Relaxed point defects in Ga3AlN4 (Cm)

Each is one defect in a periodic cell, named by the atoms that it adds and removes. Nearby atoms may have rearranged, and its site needn't be the most stable one. Unless it was free, the lattice is the bulk crystal's, which may come from another functional.

N in place of one Ga atom (Al9Ga26N37, charge +1, atomic moments summing to 0.8 μB), loosely relaxed in r2SCAN:
72
Lattice="0 -9.4907 0 9.0704 0 4.8358 -8.3997 -4.7454 4.8317" pbc="T T T"
Ga 0 -6.372 0.047
Ga 0 -3.116 0.048
N -1.298 -9.491 0.928
N -1.464 -6.323 1.275
N -1.464 -3.164 1.275
Ga -1.236 -7.911 2.331
Ga -1.237 -1.577 2.332
Ga -1.288 -4.743 2.401
Ga -4.418 -11.071 2.81
Ga 1.415 -9.49 2.803
Ga -4.417 -7.913 2.81
Ga 1.413 -6.331 2.814
Ga -4.417 -4.746 2.818
Ga 1.412 -3.158 2.815
N 6.125 -9.492 3.297
N -5.423 -12.655 3.36
N 0.407 -11.067 3.357
N -5.409 -9.492 3.355
N 0.409 -7.914 3.357
N -5.422 -6.329 3.362
N 6.251 -6.334 3.363
N 0.414 -4.746 3.352
N 6.251 -3.161 3.364
N -2.661 -11.042 3.66
N -2.66 -7.935 3.658
N 3.125 -6.329 3.736
N -2.696 -4.743 3.719
N 3.124 -3.158 3.737
N 3.101 -9.49 3.791
N 8.775 -0.002 4.679
Ga -2.56 -9.489 4.819
Ga -2.556 -6.34 4.807
Ga 3.255 -4.743 4.837
Ga -2.554 -3.147 4.806
Ga 3.233 -11.084 4.871
Ga 3.232 -7.894 4.87
Al 5.87 -9.491 5.134
Al -5.704 -12.663 5.234
Al 0.104 -11.073 5.234
Al -5.716 -9.491 5.218
Al 0.103 -7.908 5.234
Al -5.703 -6.319 5.235
Al 5.929 -6.326 5.227
Al 0.11 -4.746 5.218
Al 5.929 -3.166 5.228
N -6.649 -11.081 5.709
N -0.819 -9.491 5.724
N -6.649 -7.901 5.71
N 5.012 -7.914 5.724
N -0.814 -6.325 5.729
N 5.003 -4.747 5.724
N -0.812 -3.167 5.729
N 5.014 -1.579 5.725
N -6.476 -4.745 5.81
N -4.009 -12.619 6.088
N -4.029 -9.489 6.105
N -4.009 -6.361 6.09
N 1.781 -4.744 6.113
N 1.754 -11.11 6.193
N 1.753 -7.867 6.193
Ga -3.866 -11.068 7.231
Ga -3.866 -7.911 7.232
Ga -3.975 -4.744 7.18
Ga 1.95 -9.489 7.262
Ga 1.938 -6.252 7.291
Ga 1.937 -3.236 7.29
Ga -1.259 -12.702 7.623
Ga -1.166 -9.492 7.646
Ga -1.26 -6.283 7.623
N 0.541 -9.489 8.591
N 0.433 -12.987 8.719
N 0.43 -5.99 8.722

N in place of one Ga atom (Al9Ga26N37, charge -1, atomic moments summing to 0.8 μB), loosely relaxed in r2SCAN:
72
Lattice="0 -9.4907 0 9.0704 0 4.8358 -8.3997 -4.7454 4.8317" pbc="T T T"
N -1.496 -6.284 1.236
N -1.459 -9.451 1.253
N -1.423 -3.108 1.304
Ga 4.327 -0.038 2.333
Ga -1.199 -10.975 2.393
Ga -1.285 -7.862 2.379
Ga -1.281 -4.726 2.389
Ga -4.375 -11.074 2.803
Ga -4.424 -7.918 2.767
Ga 1.384 -6.303 2.77
Ga -4.421 -4.754 2.807
Ga 1.487 -3.127 2.762
N -5.381 -12.636 3.324
N -5.395 -9.502 3.328
N 6.097 -9.494 3.322
N -5.412 -6.352 3.287
N 6.214 -6.324 3.33
N 0.429 -4.644 3.329
N 0.623 -10.97 3.397
N 0.27 -7.65 3.365
N 6.232 -3.168 3.36
N -2.638 -11.068 3.71
N -2.73 -7.913 3.696
N 3.108 -6.356 3.705
N -2.696 -4.746 3.716
N 3.159 -3.202 3.727
N 1.363 -9.748 3.809
N 2.825 -9.645 3.756
Ga -2.566 -9.479 4.816
Ga 3.175 -7.945 4.805
Ga -2.553 -6.338 4.816
Ga 3.255 -4.784 4.831
Ga -2.561 -3.168 4.827
Ga -8.321 -14.227 4.863
Ga 3.267 -1.686 4.908
Al -5.741 -12.675 5.201
Al -5.709 -9.494 5.19
Al 5.937 -9.488 5.201
Al 0.133 -7.941 5.155
Al -5.727 -6.31 5.163
Al 5.909 -6.328 5.192
Al 0.115 -4.742 5.2
Al 5.964 -3.161 5.23
Al 0.156 -11.034 5.272
N -6.578 -4.755 5.545
N -6.648 -11.057 5.674
N -0.837 -9.487 5.722
N -6.629 -7.911 5.67
N 4.962 -7.93 5.657
N -0.825 -6.317 5.728
N 5.01 -4.74 5.708
N -0.809 -3.149 5.705
N 5.026 -1.582 5.709
N -4.053 -12.654 6.094
N -4.037 -9.501 6.093
N 1.772 -7.921 6.12
N -4.048 -6.367 6.073
N 1.79 -4.753 6.102
N 1.807 -11.116 6.175
Ga -3.885 -11.083 7.21
Ga 1.958 -9.499 7.235
Ga -3.856 -7.921 7.214
Ga 1.925 -6.334 7.225
Ga 1.948 -3.2 7.27
Ga -1.217 -12.675 7.629
Ga -1.173 -9.487 7.636
Ga -1.208 -6.306 7.629
N 0.498 -12.661 8.549
N 0.507 -6.313 8.547
N 0.539 -9.483 8.55
Ga 0.658 -11.074 9.65
Ga 0.678 -7.892 9.648

N in place of one Ga atom (Al9Ga26N37, charge -3, atomic moments summing to 0.7 μB), loosely relaxed in r2SCAN:
72
Lattice="0 -9.4907 0 9.0704 0 4.8358 -8.3997 -4.7454 4.8317" pbc="T T T"
N -1.468 -3.183 1.249
N -1.499 -9.491 1.266
N -1.466 -6.322 1.251
Ga -1.339 -7.905 2.381
Ga -1.293 -4.755 2.384
Ga -1.328 -1.59 2.365
Ga -4.429 -11.101 2.839
Ga 1.36 -9.493 2.78
Ga 1.413 -6.354 2.8
Ga -4.416 -4.759 2.812
Ga 1.405 -3.162 2.8
Ga -4.436 -7.891 2.87
N 0.349 -7.885 3.313
N 6.246 -6.33 3.345
N 0.414 -4.76 3.334
N -5.433 -3.194 3.335
N 0.355 -1.617 3.295
N -5.425 -9.504 3.367
N -5.441 -6.308 3.372
N 6.221 -3.174 3.352
N 5.093 -9.175 3.583
N -2.696 -11.061 3.692
N -2.702 -7.915 3.728
N 3.122 -6.35 3.723
N -2.689 -4.755 3.698
N 3.112 -3.185 3.729
N 2.675 -9.522 4.016
Ga -2.595 -12.658 4.833
Ga -2.584 -9.499 4.835
Ga 9.032 -9.488 4.82
Ga 3.319 -7.98 4.771
Ga 3.247 -4.77 4.813
Ga 3.262 -1.566 4.8
Ga -2.607 -6.318 4.874
Al -5.691 -12.674 5.226
Al 0.159 -11.056 5.171
Al -5.691 -9.507 5.243
Al 5.848 -9.509 5.244
Al 0.153 -7.918 5.192
Al 5.925 -6.348 5.214
Al 0.11 -4.751 5.201
Al 5.922 -3.181 5.215
Al -5.678 -6.306 5.263
N -0.785 -3.143 5.641
N -6.663 -11.074 5.708
N -0.803 -9.493 5.698
N -6.653 -7.921 5.708
N -0.802 -6.338 5.69
N 4.997 -4.764 5.707
N -6.69 -4.745 5.694
N 5.001 -7.872 5.821
N 4.992 -1.64 5.759
N -4.054 -12.522 5.941
N -4.045 -6.433 6.04
N -4.024 -9.512 6.135
N 1.789 -7.876 6.145
N 1.78 -4.757 6.1
N 1.774 -11.118 6.155
Ga -3.87 -11.192 7.206
Ga 1.953 -9.492 7.196
Ga -3.891 -7.876 7.197
Ga 1.945 -6.328 7.238
Ga 1.954 -3.183 7.228
Ga -1.11 -12.591 7.557
Ga -1.18 -9.491 7.624
Ga -1.18 -6.359 7.609
N -1.933 -4.692 8.149
N 0.538 -9.488 8.544
N 0.559 -12.645 8.554
N 0.53 -6.33 8.554
Ga 0.681 -11.069 9.652
Ga 0.684 -7.91 9.651

N in place of one Al atom (Al8Ga27N37, charge +2), loosely relaxed in r2SCAN:
72
Lattice="0 -9.4907 0 9.0704 0 4.8358 -8.3997 -4.7454 4.8317" pbc="T T T"
Ga 0.016 -9.489 0.026
Ga 0.001 -6.314 0.016
Ga 0.002 -3.175 0.016
N 1.734 -6.313 0.942
N 1.735 -3.183 0.942
N -1.461 -9.49 1.283
N -1.453 -6.304 1.304
N -1.454 -3.186 1.303
Ga -1.309 -7.91 2.393
Ga -1.344 -4.744 2.445
Ga -1.309 -1.579 2.392
Ga -4.422 -11.085 2.821
Ga 1.415 -9.492 2.81
Ga -4.422 -7.899 2.822
Ga -4.475 -4.746 2.78
Ga 1.408 -6.366 2.874
Ga 1.408 -3.127 2.874
N -5.481 -12.664 3.323
N 0.395 -11.064 3.344
N 0.396 -7.921 3.344
N -5.479 -6.321 3.325
N -5.405 -9.493 3.374
N 6.208 -9.493 3.363
N 3.122 -9.49 3.732
N 3.128 -6.341 3.728
N -2.773 -4.744 3.689
N 0.348 -4.747 3.686
N 3.128 -3.148 3.727
N -2.686 -11.094 3.755
N -2.685 -7.885 3.756
Ga 3.276 -11.063 4.843
Ga -2.576 -9.49 4.839
Ga 3.276 -7.918 4.843
Ga -2.578 -6.269 4.798
Ga 3.211 -4.744 4.771
Ga -2.577 -3.218 4.8
Al -5.726 -12.653 5.225
Al 0.166 -11.075 5.185
Al -5.713 -9.493 5.248
Al 5.932 -9.492 5.243
Al 0.167 -7.907 5.184
Al -5.725 -6.333 5.225
Al 5.935 -6.329 5.214
N 0.115 -4.753 5.219
Al 5.935 -3.164 5.213
N -0.666 -6.048 5.625
N -0.674 -3.434 5.63
N -0.805 -9.491 5.708
N 5.016 -7.906 5.734
N -6.635 -4.748 5.726
N 4.949 -4.746 5.685
N 5.016 -1.589 5.732
N 1.501 -4.745 5.964
N -4.015 -12.658 6.094
N 1.793 -11.064 6.107
N -4.03 -9.491 6.12
N 1.793 -7.915 6.107
N -4.013 -6.323 6.094
Ga 1.876 -12.626 7.216
Ga -3.865 -11.076 7.215
Ga 1.963 -9.489 7.249
Ga -3.864 -7.905 7.215
Ga 1.877 -6.353 7.217
Ga -3.889 -4.745 7.226
Ga -1.148 -9.493 7.639
Ga -1.154 -12.718 7.672
Ga -1.153 -6.266 7.673
N -2.138 -11.102 8.146
N -2.136 -7.884 8.145
N 0.537 -12.656 8.579
N 0.553 -9.49 8.566
N 0.537 -6.324 8.579

N in place of one Al atom (Al8Ga27N37, charge -2), loosely relaxed in r2SCAN:
72
Lattice="0 -9.4907 0 9.0704 0 4.8358 -8.3997 -4.7454 4.8317" pbc="T T T"
Ga -0.002 -6.313 0.009
Ga -0.004 -3.153 0.009
N 1.704 -3.205 0.988
N -1.466 -9.511 1.256
N -1.463 -6.342 1.28
N -1.443 -3.166 1.305
Ga -1.3 -11.07 2.415
Ga -1.303 -7.93 2.376
Ga -1.415 -4.772 2.444
Ga 4.512 -3.154 2.412
Ga -4.689 -4.709 2.701
Ga -4.414 -11.041 2.834
Ga 1.409 -9.551 2.8
Ga -4.424 -7.917 2.819
Ga 1.385 -6.391 2.836
Ga 1.295 -3.269 2.966
N 0.407 -7.997 3.276
N -5.42 -12.524 3.441
N 0.393 -11.094 3.376
N -5.441 -9.475 3.367
N 6.223 -9.45 3.354
N 6.226 -6.275 3.363
N -5.41 -6.425 3.457
N 0.26 -4.951 3.477
N -2.707 -11.021 3.72
N 3.115 -9.502 3.737
N -2.708 -7.898 3.698
N 3.118 -6.328 3.717
N -2.872 -4.689 3.676
N 3.085 -3.184 3.74
Ga -2.67 -6.26 4.748
Ga -2.568 -12.638 4.838
Ga -2.536 -9.451 4.839
Ga 3.25 -7.901 4.834
Ga 3.303 -4.761 4.839
N 0.348 -5.629 4.904
Ga 3.234 -1.596 4.851
Al 0.168 -7.761 5.129
Al 0.067 -11.031 5.249
Al -5.728 -9.493 5.243
Al 5.929 -9.486 5.21
Al 5.953 -6.314 5.214
Al 5.969 -3.142 5.207
Al -5.717 -12.64 5.252
Al -5.731 -6.369 5.277
N -0.91 -6.276 5.564
N -6.66 -11.065 5.738
N -0.784 -9.37 5.699
N 5.004 -7.902 5.715
N -6.651 -4.764 5.704
N 5.11 -4.726 5.652
N 4.998 -1.576 5.718
N -0.947 -12.439 5.757
N -4.062 -12.647 6.139
N 1.77 -11.043 6.116
N -4.032 -9.474 6.109
N 1.794 -7.896 6.113
N -4.046 -6.322 6.138
N 2.482 -4.714 6.497
Ga -3.874 -14.219 7.238
Ga -3.86 -11.065 7.23
Ga 1.936 -9.468 7.228
Ga 1.977 -6.332 7.246
Ga 1.947 -12.601 7.261
Ga -1.162 -6.233 7.54
Ga -1.176 -12.611 7.587
Ga -1.172 -9.446 7.612
N -2.151 -7.836 8.15
N 0.522 -6.322 8.528
N 0.523 -12.635 8.568
N 0.534 -9.475 8.565
Ga 0.669 -4.739 9.639

N in place of one Al atom (Al8Ga27N37, charge -4), loosely relaxed in r2SCAN:
72
Lattice="0 -9.4907 0 9.0704 0 4.8358 -8.3997 -4.7454 4.8317" pbc="T T T"
Ga 0.019 -6.284 0.035
Ga 0.025 -3.144 0.046
N -1.452 -9.468 1.284
N -1.473 -6.317 1.284
N -1.466 -3.124 1.292
Ga -1.283 -11.055 2.413
Ga -1.267 -7.872 2.429
Ga -1.272 -4.733 2.478
Ga -4.413 -11.045 2.84
Ga 1.453 -9.522 2.779
Ga -4.424 -7.884 2.818
Ga 1.375 -6.309 2.84
Ga -4.496 -4.716 2.783
Ga 1.439 -3.163 2.783
N 0.499 -4.706 2.944
N -5.426 -9.467 3.347
N 0.479 -7.989 3.261
N -5.42 -6.33 3.343
N 0.442 -1.587 3.33
N -5.414 -12.595 3.373
N 6.218 -9.437 3.415
N 6.229 -6.276 3.385
N 6.181 -3.204 3.492
N -2.702 -11.031 3.722
N 3.148 -9.479 3.733
N -2.723 -7.912 3.694
N 3.125 -6.307 3.723
N -2.786 -4.665 3.686
N 3.152 -3.128 3.705
Ga -8.376 -14.188 4.843
Ga 3.262 -11.066 4.838
Ga -2.505 -9.45 4.844
Ga 3.24 -7.877 4.832
Ga -2.462 -6.274 4.777
Ga 3.216 -4.715 4.838
Ga -2.518 -12.64 4.854
N -0.545 -6.088 4.918
Al -5.686 -12.627 5.219
Al 0.117 -11.12 5.212
Al -5.7 -9.466 5.228
Al 0.091 -7.822 5.162
Al -5.676 -6.294 5.184
Al 5.937 -6.293 5.236
Al 5.932 -9.455 5.261
Al 5.923 -3.175 5.302
N -6.599 -11.069 5.68
N 5.003 -11.047 5.745
N -0.749 -9.527 5.665
N -6.584 -7.853 5.66
N 4.992 -7.884 5.724
N -6.608 -4.727 5.682
N 5.009 -4.742 5.73
N -0.922 -12.475 5.791
N -4.039 -12.621 6.131
N 1.804 -11.043 6.11
N -4.007 -9.453 6.11
N 1.782 -7.883 6.101
N -4.036 -6.265 6.091
N -1.226 -6.956 6.153
N 2.014 -4.697 6.237
Ga -3.844 -14.21 7.222
Ga 1.933 -12.638 7.224
Ga -3.854 -11.037 7.242
Ga 1.935 -9.455 7.216
Ga -3.804 -7.84 7.21
Ga 1.9 -6.27 7.192
Ga -1.161 -12.615 7.616
Ga -1.163 -9.428 7.594
Ga -1.207 -6.32 7.839
N 0.541 -12.608 8.583
N 0.546 -9.453 8.566
N 0.558 -6.292 8.617

N in place of one Al atom (Al8Ga27N37, charge +1, atomic moments summing to 0.8 μB), loosely relaxed in r2SCAN:
72
Lattice="0 -9.4907 0 9.0704 0 4.8358 -8.3997 -4.7454 4.8317" pbc="T T T"
Ga -0.008 -6.32 0.005
Ga 0.003 -3.178 0.022
Ga 0.009 -0.003 0.007
N 1.736 -3.189 0.958
N -1.458 -9.5 1.274
N -1.445 -6.303 1.322
N -1.445 -3.195 1.319
Ga -1.324 -11.072 2.409
Ga -1.297 -7.922 2.392
Ga -1.318 -4.751 2.487
Ga -4.456 -11.082 2.803
Ga 1.418 -9.536 2.801
Ga -4.414 -7.906 2.82
Ga 1.442 -6.418 2.823
Ga -4.453 -4.73 2.814
Ga 1.393 -3.166 2.911
N 6.221 -9.471 3.342
N 0.418 -7.959 3.325
N -5.453 -6.327 3.337
N -5.519 -3.181 3.296
N 0.381 -11.087 3.367
N -5.421 -9.484 3.375
N 6.215 -6.28 3.392
N -2.744 -11.042 3.715
N 3.129 -9.511 3.72
N -2.684 -7.865 3.742
N 3.137 -6.365 3.721
N 0.421 -4.873 3.664
N -2.744 -4.693 3.74
N 3.131 -3.171 3.735
Ga -2.581 -9.467 4.833
Ga 3.291 -7.938 4.832
Ga -2.538 -6.257 4.8
Ga 3.246 -4.776 4.774
Ga 3.262 -1.585 4.841
Ga -2.572 -12.604 4.857
N 0.291 -5.036 5.134
Al -5.746 -12.663 5.2
Al 0.078 -11.029 5.231
Al -5.714 -9.497 5.248
Al 5.94 -9.494 5.222
Al 0.19 -7.929 5.173
Al -5.713 -6.343 5.231
Al 5.939 -3.157 5.227
Al 5.934 -6.312 5.251
N -0.571 -6.151 5.575
N -6.665 -11.068 5.737
N -0.827 -9.403 5.718
N 5.024 -7.91 5.733
N -6.642 -4.767 5.714
N 4.96 -4.737 5.722
N 5.007 -1.582 5.72
N -0.932 -12.458 5.788
N 1.55 -4.865 5.915
N -4.077 -12.643 6.095
N 1.773 -11.069 6.091
N -4.033 -9.48 6.122
N 1.819 -7.947 6.1
N -3.994 -6.322 6.091
Ga -3.859 -11.072 7.219
Ga 1.955 -9.51 7.249
Ga -3.857 -7.897 7.225
Ga 1.918 -6.39 7.218
Ga -3.879 -4.73 7.21
Ga 1.813 -3.17 7.165
Ga -1.202 -12.617 7.648
Ga -1.169 -9.468 7.644
Ga -1.131 -6.247 7.642
N -2.135 -7.851 8.163
N 0.513 -12.661 8.572
N 0.543 -9.49 8.565
N 0.553 -6.335 8.566

N in place of one Al atom (Al8Ga27N37, charge -1, atomic moments summing to 0.7 μB), loosely relaxed in r2SCAN:
72
Lattice="0 -9.4907 0 9.0704 0 4.8358 -8.3997 -4.7454 4.8317" pbc="T T T"
Ga -0.01 -6.316 0.009
Ga -0.002 -3.155 0.01
N 1.712 -3.201 0.981
N -1.457 -9.502 1.263
N -1.463 -6.336 1.291
N -1.443 -3.16 1.301
Ga -1.303 -11.066 2.415
Ga -1.298 -7.925 2.386
Ga -1.458 -4.757 2.423
Ga -4.672 -4.701 2.712
Ga -4.413 -11.045 2.83
Ga 1.416 -9.545 2.807
Ga -4.418 -7.92 2.817
Ga 1.41 -6.393 2.818
Ga 1.331 -3.235 2.941
N 6.239 -9.468 3.338
N 0.417 -7.973 3.317
N -5.427 -12.533 3.433
N 0.392 -11.096 3.379
N -5.436 -9.474 3.367
N -5.401 -6.411 3.444
N 6.221 -6.29 3.371
N 0.217 -4.939 3.503
N -2.708 -11.026 3.721
N 3.121 -9.501 3.739
N -2.7 -7.9 3.711
N 3.109 -6.322 3.727
N -2.879 -4.676 3.682
N 3.097 -3.179 3.737
Ga -2.678 -6.252 4.725
Ga -2.576 -12.63 4.848
Ga -2.561 -9.465 4.84
Ga 3.251 -7.903 4.836
Ga 3.302 -4.753 4.847
Ga 3.239 -11.083 4.854
N 0.282 -5.495 4.861
Al -5.724 -9.493 5.24
Al 5.937 -9.488 5.208
Al 0.153 -7.899 5.17
Al 5.947 -6.318 5.221
Al 5.966 -3.137 5.203
Al -5.716 -12.641 5.251
Al 0.07 -11.064 5.255
Al -5.721 -6.36 5.272
N -0.825 -6.239 5.46
N -6.668 -11.06 5.743
N -0.814 -9.413 5.719
N 5.004 -7.906 5.714
N -6.649 -4.762 5.713
N 5.099 -4.724 5.665
N 5.003 -1.575 5.717
N -0.937 -12.481 5.755
N -4.066 -12.643 6.145
N 1.771 -11.042 6.117
N -4.038 -9.478 6.117
N 1.784 -7.894 6.113
N -4.026 -6.32 6.13
N 2.391 -4.716 6.452
Ga -3.871 -14.219 7.238
Ga -3.865 -11.065 7.239
Ga 1.941 -9.474 7.235
Ga -3.879 -7.899 7.238
Ga 1.943 -12.604 7.261
Ga 1.99 -6.332 7.253
Ga -1.171 -12.617 7.592
Ga -1.175 -9.469 7.638
Ga -1.137 -6.243 7.555
N -2.137 -7.839 8.137
N 0.535 -6.325 8.531
N 0.523 -12.634 8.572
N 0.537 -9.477 8.569
Ga 0.675 -4.736 9.643

N in place of one Al atom (Al8Ga27N37, charge -3, atomic moments summing to 0.7 μB), loosely relaxed in r2SCAN:
72
Lattice="0 -9.4907 0 9.0704 0 4.8358 -8.3997 -4.7454 4.8317" pbc="T T T"
Ga 0.02 -9.449 0.011
Ga 0.017 -6.295 0.035
Ga 0.024 -3.152 0.049
N -1.456 -9.476 1.284
N -1.473 -6.319 1.291
N -1.475 -3.129 1.283
Ga -1.285 -11.061 2.41
Ga -1.271 -7.887 2.413
Ga -1.266 -4.728 2.464
Ga -4.415 -11.052 2.831
Ga 1.445 -9.52 2.78
Ga -4.417 -7.89 2.82
Ga 1.381 -6.306 2.834
Ga -4.47 -4.71 2.786
Ga 1.433 -3.158 2.793
N 0.499 -4.701 2.981
N 0.432 -11.07 3.341
N 0.465 -7.985 3.274
N -5.414 -12.607 3.363
N -5.416 -9.469 3.353
N 6.219 -9.442 3.408
N -5.397 -6.324 3.352
N 6.222 -6.278 3.389
N 6.208 -3.164 3.422
N -2.704 -11.033 3.721
N 3.139 -9.48 3.736
N -2.705 -7.897 3.715
N 3.122 -6.314 3.729
N -2.761 -4.681 3.71
N 3.144 -3.135 3.724
Ga 3.254 -11.064 4.844
Ga -2.526 -9.463 4.841
Ga 3.252 -7.882 4.836
Ga -2.565 -6.274 4.79
N -0.49 -6.119 4.823
Ga -2.525 -12.629 4.863
Ga 3.201 -4.727 4.851
Al -5.692 -12.632 5.214
Al 0.107 -11.102 5.223
Al -5.706 -9.472 5.231
Al 0.156 -7.87 5.178
Al -5.692 -6.299 5.192
Al 5.936 -6.294 5.241
Al 5.931 -9.459 5.257
Al 5.923 -3.164 5.264
N -6.605 -11.073 5.681
N 5.003 -11.049 5.735
N -0.771 -9.479 5.692
N -6.591 -7.859 5.667
N 4.999 -7.886 5.73
N -6.616 -4.73 5.688
N 5.01 -4.732 5.72
N -0.922 -12.476 5.791
N -1.097 -6.693 6.026
N -4.043 -12.629 6.13
N 1.796 -11.044 6.116
N -4.013 -9.461 6.114
N 1.802 -7.892 6.12
N -4.055 -6.285 6.116
N 1.955 -4.723 6.22
Ga -3.853 -14.21 7.232
Ga -3.864 -11.047 7.245
Ga 1.943 -9.47 7.234
Ga -3.849 -7.864 7.229
Ga 1.932 -6.279 7.217
Ga 1.924 -3.165 7.216
Ga -1.162 -12.615 7.622
Ga -1.164 -9.454 7.62
Ga -1.184 -6.299 7.821
N 0.539 -12.617 8.583
N 0.544 -9.461 8.573
N 0.566 -6.304 8.616

Ga in place of one N atom (Al9Ga28N35, charge +2), loosely relaxed in r2SCAN:
72
Lattice="0 -9.4907 0 9.0704 0 4.8358 -8.3997 -4.7454 4.8317" pbc="T T T"
Ga 0.01 -3.173 0.026
Ga -0.006 -9.483 0.065
Ga 0.008 -6.293 0.052
N -1.51 -6.369 1.246
N -1.504 -3.106 1.233
N -1.467 -9.49 1.324
Ga -1.355 -4.735 2.15
Ga -1.283 -7.907 2.41
Ga -1.276 -1.578 2.411
Ga 4.538 -9.495 2.465
Ga -4.384 -11.044 2.808
Ga 1.406 -9.493 2.836
Ga -4.396 -7.941 2.797
Ga 1.409 -6.329 2.795
Ga -4.373 -4.744 2.811
Ga 1.407 -3.17 2.787
N 0.325 -4.751 3.118
N -5.293 -12.65 3.443
N -5.406 -9.493 3.35
N 6.25 -9.496 3.378
N 0.417 -7.898 3.365
N -5.318 -6.325 3.414
N 0.423 -1.601 3.365
N -2.676 -11.059 3.738
N -2.693 -7.937 3.727
N 3.151 -6.377 3.657
N 3.144 -3.129 3.667
N 3.107 -9.496 3.766
N -2.529 -4.751 3.794
Al -0.717 -4.783 4.631
Ga 3.319 -4.762 4.645
Ga 3.258 -7.903 4.841
Ga 3.26 -1.596 4.847
Ga -2.666 -12.572 4.854
Ga -2.522 -9.494 4.852
Ga -2.682 -6.435 4.856
Al 0.155 -11.093 5.23
Al -5.697 -9.491 5.219
Al 5.944 -9.494 5.245
Al 0.142 -7.897 5.229
Al 5.912 -6.363 5.184
Al 5.91 -3.131 5.182
Al -5.69 -12.661 5.296
Al -5.706 -6.317 5.281
N -6.622 -11.075 5.71
N -0.766 -9.502 5.728
N -6.629 -7.905 5.701
N 4.996 -7.918 5.719
N -0.813 -6.313 5.708
N -6.639 -4.743 5.743
N 4.999 -4.747 5.709
N -0.738 -3.237 5.717
N 4.998 -1.579 5.725
Ga 1.311 -4.627 5.918
N -4.01 -9.492 6.092
N -4.015 -12.68 6.156
N 1.815 -11.138 6.17
N 1.81 -7.845 6.161
N -4.038 -6.309 6.154
Ga -3.836 -11.069 7.202
Ga -3.846 -7.916 7.204
Ga 1.957 -9.49 7.264
Ga 2.015 -12.558 7.543
Ga 2.006 -6.41 7.476
Ga -1.15 -12.674 7.675
Ga -1.151 -9.495 7.651
Ga -1.162 -6.318 7.659
N -2.152 -11.081 8.157
N -2.158 -7.911 8.157
N 0.55 -9.485 8.581
N 0.515 -6.328 8.637
N 0.502 -12.619 8.682

Ga in place of one N atom (Al9Ga28N35, charge +4), loosely relaxed in r2SCAN:
72
Lattice="0 -9.4907 0 9.0704 0 4.8358 -8.3997 -4.7454 4.8317" pbc="T T T"
Ga 0.019 -9.489 0.027
N -1.441 -9.488 1.281
N -1.437 -6.365 1.266
N -1.431 -3.12 1.262
Ga -1.32 -4.743 2.189
Ga -1.257 -11.046 2.405
Ga 4.54 -9.492 2.447
Ga -1.261 -7.931 2.408
Ga -4.382 -11.028 2.792
Ga 1.415 -9.49 2.828
Ga -4.389 -7.957 2.791
Ga 1.41 -6.348 2.823
Ga -4.389 -4.748 2.828
Ga 1.41 -3.145 2.82
N -5.336 -12.652 3.401
N 0.426 -11.076 3.366
N -5.417 -9.495 3.359
N 6.251 -9.493 3.36
N 0.423 -7.908 3.368
N -5.344 -6.332 3.398
N 6.25 -6.337 3.35
N 0.417 -4.745 3.429
N 6.248 -3.162 3.351
N -2.681 -11.036 3.716
N 3.123 -9.491 3.742
N -2.689 -7.952 3.713
N 3.125 -6.327 3.756
N -2.6 -4.748 3.789
N 3.121 -3.167 3.76
Al -0.966 -4.759 4.666
Ga 3.526 -4.748 4.691
Ga -8.365 -11.06 4.843
Ga 3.285 -11.053 4.839
Ga -8.364 -7.916 4.836
Ga 3.283 -7.928 4.84
Ga -2.734 -12.504 4.853
Ga -2.54 -9.493 4.865
Ga -2.744 -6.489 4.857
Al 0.126 -11.068 5.213
Al -5.697 -9.493 5.236
Al 5.959 -9.492 5.229
Al 0.123 -7.917 5.216
Al 5.971 -6.378 5.214
Al 5.972 -3.116 5.214
Al -5.724 -12.661 5.284
Al -5.729 -6.324 5.283
N -6.635 -11.068 5.741
N -0.793 -9.495 5.734
N -6.637 -7.919 5.739
N 5.017 -7.917 5.722
N -0.796 -6.287 5.708
N -6.644 -4.747 5.733
Ga 1.076 -4.711 5.694
N -0.771 -3.224 5.708
N 5.019 -1.578 5.722
N 5.092 -4.747 5.76
N 1.807 -11.082 6.113
N -4.018 -9.493 6.122
N 1.806 -7.898 6.114
N -4.053 -12.656 6.167
N -4.062 -6.332 6.174
Ga -3.85 -11.061 7.241
Ga -3.852 -7.926 7.243
Ga 1.953 -9.49 7.255
Ga 2.041 -12.418 7.429
Ga 2.032 -6.543 7.412
Ga -1.168 -12.669 7.659
Ga -1.154 -9.494 7.654
Ga -1.173 -6.319 7.657
N 0.561 -12.662 8.559
N 0.554 -9.49 8.571
N 0.558 -6.313 8.553
